Relaxed structures from a DFT study of gaseous HfCp(NMe2); name: (cyclopentadienyl)(dimethylamido)hafnium

They can include metastable forms and fragments. An ion may have rearranged or come apart. Learned potentials proposed many of the starting structures.

The neutral form of HfCp(NMe2) (7 C, 11 H, 1 Hf and 1 N atoms, singlet), relaxed in ωB97X-D3(BJ):
20
pbc="F F F"
Hf -0.174 0.086 -0.018
C -1.717 2.092 0.233
C -1.278 2.081 -1.116
C -1.824 0.933 -1.743
C -2.6 0.237 -0.779
C -2.539 0.959 0.436
H -1.477 2.852 0.978
H -0.647 2.832 -1.591
H -1.687 0.643 -2.785
H -3.158 -0.683 -0.95
H -3.031 0.683 1.37
C 2.655 -0.403 1.16
N 1.51 -0.96 0.46
C 1.72 -2.361 0.138
H 2.846 -0.933 2.114
H 3.577 -0.469 0.549
H 2.492 0.661 1.4
H 0.85 -2.779 -0.395
H 2.607 -2.5 -0.511
H 1.874 -2.97 1.051

The cation of HfCp(NMe2) (7 C, 11 H, 1 Hf and 1 N atoms, charge +1, doublet), relaxed in ωB97X-D3(BJ):
20
pbc="F F F"
Hf 0.498 1.026 -0.087
C -1.803 0.257 0.152
C -1.815 1.672 0.291
C -1.43 2.231 -0.958
C -1.159 1.166 -1.859
C -1.4 -0.054 -1.169
H -2.052 -0.461 0.934
H -2.108 2.224 1.186
H -1.349 3.297 -1.184
H -0.86 1.262 -2.904
H -1.28 -1.054 -1.587
C 2.457 -0.396 0.837
N 1.077 -0.745 0.502
C 0.738 -2.137 0.726
H 2.689 -0.534 1.906
H 3.198 -0.931 0.221
H 2.663 0.698 0.641
H -0.31 -2.311 0.449
H 1.375 -2.801 0.117
H 0.869 -2.409 1.787

The anion of HfCp(NMe2) (7 C, 11 H, 1 Hf and 1 N atoms, charge -1, doublet), relaxed in ωB97X-D3(BJ):
20
pbc="F F F"
Hf -0.139 0.104 -0.19
C -1.889 1.794 0.411
C -1.588 2.117 -0.942
C -2.022 1.051 -1.758
C -2.582 0.051 -0.93
C -2.51 0.505 0.422
H -1.718 2.436 1.275
H -1.086 3.021 -1.289
H -1.886 0.982 -2.838
H -3.005 -0.895 -1.269
H -2.918 -0.006 1.294
C 2.9 -0.179 0.523
N 1.629 -0.848 0.393
C 1.736 -2.244 0.732
H 3.301 -0.237 1.562
H 3.677 -0.614 -0.147
H 2.806 0.889 0.265
H 0.759 -2.745 0.631
H 2.454 -2.785 0.073
H 2.082 -2.398 1.781
